Relaxed crystal structures

InGeTe3 (P-31m), relaxed in HSE06:
{"group": "P-31m", "cell": {"a": 7.157, "c": 7.726}, "sites": [["In", "2c", "1/3", "2/3", 0], ["Ge", "2e", 0, 0, 0.1558], ["Te", "6k", 0.3467, 0, 0.245]]}
